Relaxed structures from a DFT study of a 5-layer stack of WS2 in AbA BcB CbC BcB CbC stacking; sites lettered from the bottom, anions in capitals

They can include metastable forms, forms that only their symmetry keeps from distorting, and reference structures, such as a clean host or a free molecule. Many lattices were held, and may come from another functional.

A free-standing sheet (10 S and 5 W atoms), relaxed in r2SCAN+rVV10:
15
Lattice="2.7482 -1.5867 0 2.7482 1.5867 0 0 0 43" pbc="T T F"
S 0 0 7.423
W 1.832 0 8.988
S 0 0 10.553
S 1.832 0 13.679
W 3.664 0 15.243
S 1.832 0 16.809
S 3.664 0 19.933
W 1.832 0 21.498
S 3.664 0 23.063
S 1.832 0 26.188
W 3.664 0 27.753
S 1.832 0 29.318
S 3.664 0 32.452
W 1.832 0 34.017
S 3.664 0 35.582

A free-standing sheet (10 S and 5 W atoms), relaxed in rev-vdW-DF2:
15
Lattice="2.7455 -1.5851 0 2.7455 1.5851 0 0 0 43" pbc="T T F"
S 0 0 7.496
W 1.83 0 9.074
S 0 0 10.654
S 1.83 0 13.705
W 3.661 0 15.283
S 1.83 0 16.864
S 3.661 0 19.919
W 1.83 0 21.499
S 3.661 0 23.078
S 1.83 0 26.134
W 3.661 0 27.714
S 1.83 0 29.294
S 3.661 0 32.35
W 1.83 0 33.93
S 3.661 0 35.508

A free-standing sheet (10 S and 5 W atoms), relaxed in optB86b-vdW:
15
Lattice="2.7439 -1.5842 0 2.7439 1.5842 0 0 0 43" pbc="T T F"
S 0 0 7.458
W 1.829 0 9.036
S 0 0 10.617
S 1.829 0 13.683
W 3.659 0 15.262
S 1.829 0 16.843
S 3.659 0 19.917
W 1.829 0 21.498
S 3.659 0 23.078
S 1.829 0 26.153
W 3.659 0 27.733
S 1.829 0 29.314
S 3.659 0 32.389
W 1.829 0 33.97
S 3.659 0 35.549

A free-standing sheet (10 S and 5 W atoms), relaxed in LDA:
15
Lattice="2.7114 -1.5654 0 2.7114 1.5654 0 0 0 43" pbc="T T F"
S 0 0 7.777
W 1.808 0 9.341
S 0 0 10.908
S 1.808 0 13.849
W 3.615 0 15.414
S 1.808 0 16.981
S 3.615 0 19.932
W 1.808 0 21.498
S 3.615 0 23.065
S 1.808 0 26.016
W 3.615 0 27.583
S 1.808 0 29.15
S 3.615 0 32.096
W 1.808 0 33.663
S 3.615 0 35.227
